Relaxed crystal structures

Ba2CdReO6 (Fm-3m), relaxed in r2SCAN:
{"group": "Fm-3m", "cell": {"a": 8.342}, "sites": [["Ba", "8c", 0.25, 0.25, 0.25], ["Cd", "4a", 0, 0, 0], ["Re", "4b", 0.5, 0.5, 0.5], ["O", "24e", 0.2703, 0, 0]]}

LiBa2ReO6 (Fm-3m), relaxed in r2SCAN:
{"group": "Fm-3m", "cell": {"a": 8.125}, "sites": [["Ba", "8c", 0.25, 0.25, 0.25], ["Li", "4a", 0, 0, 0], ["Re", "4b", 0.5, 0.5, 0.5], ["O", "24e", 0.2684, 0, 0]]}

LiBa2OsO6 (Fm-3m), relaxed in r2SCAN:
{"group": "Fm-3m", "cell": {"a": 8.102}, "sites": [["Ba", "8c", 0.25, 0.25, 0.25], ["Li", "4a", 0, 0, 0], ["Os", "4b", 0.5, 0.5, 0.5], ["O", "24e", 0.2669, 0, 0]]}

LiBa2IrO6 (Fm-3m), relaxed in r2SCAN:
{"group": "Fm-3m", "cell": {"a": 8.101}, "sites": [["Ba", "8c", 0.25, 0.25, 0.25], ["Li", "4a", 0, 0, 0], ["Ir", "4b", 0.5, 0.5, 0.5], ["O", "24e", 0.265, 0, 0]]}

K2BaOsO6 (Fm-3m), relaxed in r2SCAN:
{"group": "Fm-3m", "cell": {"a": 8.85}, "sites": [["K", "8c", 0.25, 0.25, 0.25], ["Ba", "4a", 0, 0, 0], ["Os", "4b", 0.5, 0.5, 0.5], ["O", "24e", 0.2913, 0, 0]]}

LiBa2PtO6 (Fm-3m), relaxed in r2SCAN:
{"group": "Fm-3m", "cell": {"a": 8.115}, "sites": [["Ba", "8c", 0.25, 0.25, 0.25], ["Li", "4a", 0, 0, 0], ["Pt", "4b", 0.5, 0.5, 0.5], ["O", "24e", 0.2626, 0, 0]]}
